Relaxed structures: P-6m2 MoP(10-10) on Imma Ca3GeO(121)

6 cells of MoP(10-10) on 1 of Ca3GeO(121), with [1-210] along [1-11]; the film is strained by +2.9% and −1.4% in the plane and −0.1% along its normal. The learned potential PET-MAD placed the film on the substrate, for up to three pairs of terminations. DFT then relaxed up to 6 Å on each side of the interface, with the rest of the substrate held and the rest of the film rigid, and the same atoms of each slab alone.

The interface (42 Ca, 14 Ge, 30 Mo, 14 O and 30 P atoms), relaxed in r2SCAN+rVV10:
130
Lattice="6.6461 0 0 -0.0313 9.4113 0 0 0 50.4" pbc="T T F"
Ca 2.297 4.643 6.961
Ca 4.377 9.365 6.96
Ca 6.579 6.981 8.106
O 6.353 9.334 8.147
Ca 0.107 2.274 8.185
O 0.316 4.644 8.152
Ge 3.337 2.275 8.312
Ge 3.364 6.976 8.334
Ca 4.92 4.598 9.585
Ca 1.767 9.238 9.583
Ca 1.558 4.779 10.069
Ca 5.13 9.374 10.075
Ca 3.22 2.295 11.395
Ge 0.037 2.292 11.491
O 3.377 4.636 11.516
Ge 0.017 7.008 11.496
O 3.302 9.364 11.517
Ca 3.469 7.001 11.585
Ca 5.152 4.454 13.002
Ca 1.525 9.361 13
Ca 4.88 0.153 13.287
Ca 1.83 4.657 13.29
Ca 6.513 7.014 14.661
Ge 3.346 2.315 14.811
O 0.019 4.662 14.806
Ge 3.339 7.008 14.802
O 0.004 9.367 14.806
Ca 0.172 2.309 14.952
Ca 4.855 4.667 16.323
Ca 1.804 9.17 16.325
Ca 1.533 4.869 16.61
Ca 5.129 9.373 16.613
Ca 3.197 2.319 17.984
Ge 0.023 2.313 18.125
O 3.334 4.673 18.129
Ge -0.002 7.032 18.134
O 3.318 9.378 18.129
Ca 3.471 7.026 18.275
Ca 5.134 4.476 19.648
Ca 1.507 9.383 19.646
Ca 4.863 0.175 19.933
Ca 1.813 4.679 19.936
Ca 6.495 7.036 21.307
Ge 3.321 7.03 21.448
Ge 3.328 2.337 21.457
O 0.002 4.684 21.452
O -0.014 9.389 21.452
Ca 0.154 2.331 21.598
Ca 4.837 4.689 22.969
Ca 1.787 9.192 22.971
Ca 1.515 4.891 23.257
Ca 5.111 9.395 23.259
Ge 6.586 7.048 24.599
Ca 3.206 2.334 24.702
Ge 6.607 2.375 24.723
O 3.266 4.708 24.723
O 3.287 9.4 24.712
Ca 3.453 7.063 24.803
Ca 1.323 9.298 26.306
Ca 1.376 4.795 26.423
Ca 4.823 4.623 26.6
Ca 4.819 0.135 26.789
Ge 3.122 7.086 27.692
Ge 2.796 2.382 27.793
O 6.557 4.786 28.142
O 6.595 9.179 28.089
Ca 5.997 7.031 28.808
Ca 6.301 2.684 29.105
Ca 2.157 4.976 29.439
Ca 1.916 9.247 29.369
P 4.03 0.9 31.447
P 3.996 7.175 31.426
P 4.042 4.049 31.471
P 0.746 7.178 31.455
P 0.682 0.958 31.576
P 0.683 4.018 31.594
Mo 5.669 5.627 32.529
Mo 5.655 8.743 32.521
Mo 2.395 2.481 32.554
Mo 5.646 2.474 32.563
Mo 2.386 5.622 32.574
Mo 2.368 8.757 32.561
P 2.377 0.911 34.391
P 5.693 0.901 34.38
P 2.368 4.049 34.399
P 5.684 4.055 34.385
P 2.357 7.189 34.392
P 5.678 7.19 34.362
Mo 0.708 2.48 35.296
Mo 4.029 2.48 35.297
Mo 0.692 5.618 35.293
Mo 4.03 5.62 35.295
Mo 0.684 8.755 35.291
Mo 4.017 8.755 35.294
P 0.714 0.912 37.16
P 4.037 0.912 37.16
P 0.703 4.049 37.16
P 4.026 4.049 37.16
P 0.693 7.186 37.16
P 4.016 7.186 37.16
Mo 2.369 2.482 38.08
Mo 5.692 2.482 38.08
Mo 2.359 5.62 38.08
Mo 5.682 5.62 38.08
Mo 2.348 8.757 38.08
Mo 5.671 8.757 38.08
P 2.373 0.915 39.954
P 5.696 0.915 39.954
P 2.363 4.052 39.954
P 5.686 4.052 39.954
P 2.353 7.189 39.954
P 5.676 7.189 39.954
Mo 0.706 2.485 40.867
Mo 4.029 2.485 40.867
Mo 0.695 5.622 40.867
Mo 4.018 5.622 40.867
Mo 0.685 8.759 40.867
Mo 4.008 8.759 40.867
P 0.707 0.917 42.78
P 4.03 0.917 42.78
P 0.697 4.054 42.78
P 4.02 4.054 42.78
P 0.686 7.191 42.78
P 4.009 7.191 42.78
Mo 2.362 2.487 43.451
Mo 5.685 2.487 43.451
Mo 2.352 5.624 43.451
Mo 5.675 5.624 43.451
Mo 2.341 8.761 43.451
Mo 5.664 8.761 43.451

The strained slab of P-6m2 MoP(10-10) alone (30 Mo and 30 P atoms), relaxed in r2SCAN+rVV10:
60
Lattice="6.6461 0 0 -0.0313 9.4113 0 0 0 25.6" pbc="T T F"
P 0.713 0.923 6.867
P 4.035 0.924 6.864
P 0.702 4.058 6.859
P 4.025 4.069 6.86
P 0.692 7.201 6.859
P 4.015 7.19 6.86
Mo 2.372 2.493 7.866
Mo 5.689 2.493 7.867
Mo 2.354 5.63 7.867
Mo 5.686 5.63 7.867
Mo 2.351 8.767 7.867
Mo 5.667 8.767 7.866
P 2.374 0.924 9.697
P 5.697 0.924 9.697
P 2.364 4.061 9.699
P 5.686 4.061 9.699
P 2.353 7.199 9.699
P 5.676 7.199 9.699
Mo 0.707 2.492 10.605
Mo 4.03 2.493 10.605
Mo 0.697 5.63 10.605
Mo 4.02 5.63 10.606
Mo 0.686 8.767 10.605
Mo 4.009 8.767 10.605
P 0.713 0.924 12.472
P 4.036 0.924 12.472
P 0.702 4.061 12.472
P 4.025 4.061 12.472
P 0.692 7.198 12.472
P 4.015 7.198 12.472
Mo 2.368 2.494 13.391
Mo 5.691 2.494 13.391
Mo 2.358 5.631 13.391
Mo 5.681 5.631 13.391
Mo 2.347 8.768 13.391
Mo 5.67 8.768 13.391
P 2.373 0.927 15.266
P 5.696 0.927 15.266
P 2.362 4.064 15.266
P 5.685 4.064 15.266
P 2.352 7.201 15.266
P 5.675 7.201 15.266
Mo 0.705 2.497 16.178
Mo 4.028 2.497 16.178
Mo 0.694 5.634 16.178
Mo 4.018 5.634 16.178
Mo 0.684 8.771 16.178
Mo 4.007 8.771 16.178
P 0.706 0.929 18.092
P 4.029 0.929 18.092
P 0.696 4.066 18.092
P 4.019 4.066 18.092
P 0.685 7.203 18.092
P 4.008 7.203 18.092
Mo 2.361 2.499 18.762
Mo 5.684 2.499 18.762
Mo 2.351 5.636 18.762
Mo 5.674 5.636 18.762
Mo 2.34 8.773 18.762
Mo 5.663 8.773 18.762

The interface (42 Ca, 14 Ge, 30 Mo, 14 O and 30 P atoms), relaxed in r2SCAN+rVV10:
130
Lattice="6.6461 0 0 -0.0313 9.4113 0 0 0 50.4" pbc="T T F"
Ca 4.326 4.63 6.962
Ca 2.362 9.367 6.968
O 6.334 4.663 8.133
Ca 6.579 7.018 8.072
O 0.344 9.347 8.138
Ca 0.116 2.31 8.183
Ge 3.347 2.308 8.39
Ge 3.367 7.012 8.399
Ca 1.698 4.777 9.773
Ca 4.995 9.402 9.78
Ca 5.053 4.633 9.992
Ca 1.639 9.182 9.986
Ge 0.026 2.267 11.537
Ca 3.207 2.303 11.464
Ge 0.028 6.973 11.544
O 3.351 4.644 11.584
O 3.327 9.364 11.586
Ca 3.479 7.009 11.673
Ca 5.152 4.454 13.068
Ca 1.525 9.361 13.066
Ca 4.88 0.153 13.354
Ca 1.83 4.657 13.356
Ca 6.513 7.014 14.727
Ge 3.346 2.315 14.877
O 0.019 4.662 14.872
Ge 3.339 7.008 14.868
O 0.004 9.367 14.872
Ca 0.172 2.309 15.018
Ca 4.855 4.667 16.389
Ca 1.804 9.17 16.391
Ca 1.533 4.869 16.676
Ca 5.129 9.373 16.679
Ca 3.197 2.319 18.05
Ge 0.023 2.313 18.191
O 3.334 4.673 18.195
Ge -0.002 7.032 18.2
O 3.318 9.378 18.195
Ca 3.471 7.026 18.341
Ca 5.134 4.476 19.714
Ca 1.507 9.383 19.712
Ca 4.863 0.175 20
Ca 1.813 4.679 20.002
Ca 6.495 7.036 21.373
Ge 3.328 2.337 21.523
O 0.002 4.684 21.518
Ge 3.321 7.03 21.514
O -0.014 9.389 21.518
Ca 0.154 2.331 21.664
Ca 4.837 4.689 23.035
Ca 1.787 9.192 23.037
Ca 1.515 4.891 23.323
Ca 5.111 9.395 23.325
Ge 6.582 7.05 24.673
Ca 3.203 2.333 24.753
Ge 6.615 2.362 24.798
O 3.264 4.697 24.783
O 3.288 9.391 24.78
Ca 3.457 7.045 24.868
Ca 1.308 9.296 26.364
Ca 1.359 4.786 26.458
Ca 4.805 4.577 26.707
Ca 4.786 0.111 26.807
Ge 2.771 2.347 27.824
Ge 3.096 7.046 27.758
O 6.564 4.748 28.184
O 6.567 9.308 28.166
Ca 5.989 7.027 28.818
Ca 6.412 2.393 29.013
Ca 1.968 9.188 29.426
Ca 2.04 4.918 29.467
P 3.921 7.028 31.443
P 3.965 0.742 31.48
P 3.959 3.904 31.488
P 0.677 7.031 31.475
P 0.617 0.801 31.602
P 0.613 3.854 31.604
Mo 5.598 5.471 32.543
Mo 5.585 8.588 32.541
Mo 2.325 2.325 32.575
Mo 5.578 2.324 32.575
Mo 2.311 5.465 32.595
Mo 2.299 8.598 32.588
P 5.622 0.747 34.396
P 2.306 0.756 34.415
P 2.296 3.892 34.418
P 5.613 3.901 34.398
P 2.286 7.031 34.415
P 5.607 7.031 34.379
Mo 0.633 2.324 35.313
Mo 3.961 2.324 35.315
Mo 0.62 5.461 35.312
Mo 3.96 5.462 35.313
Mo 0.609 8.599 35.311
Mo 3.948 8.598 35.313
P 0.642 0.755 37.179
P 3.965 0.755 37.179
P 0.632 3.893 37.179
P 3.955 3.893 37.179
P 0.621 7.03 37.179
P 3.945 7.03 37.179
Mo 2.298 2.326 38.098
Mo 5.621 2.326 38.098
Mo 2.287 5.463 38.098
Mo 5.61 5.463 38.098
Mo 2.277 8.6 38.098
Mo 5.6 8.6 38.098
P 2.302 0.758 39.973
P 5.625 0.758 39.973
P 2.292 3.895 39.973
P 5.615 3.895 39.973
P 2.281 7.032 39.973
P 5.604 7.032 39.973
Mo 0.634 2.329 40.886
Mo 3.957 2.329 40.886
Mo 0.624 5.466 40.886
Mo 3.947 5.466 40.886
Mo 0.613 8.603 40.886
Mo 3.937 8.603 40.886
P 0.636 0.761 42.799
P 3.959 0.761 42.799
P 0.625 3.898 42.799
P 3.948 3.898 42.799
P 0.615 7.035 42.799
P 3.938 7.035 42.799
Mo 2.291 2.331 43.469
Mo 5.614 2.331 43.469
Mo 2.28 5.468 43.469
Mo 5.603 5.468 43.469
Mo 2.27 8.605 43.469
Mo 5.593 8.605 43.469
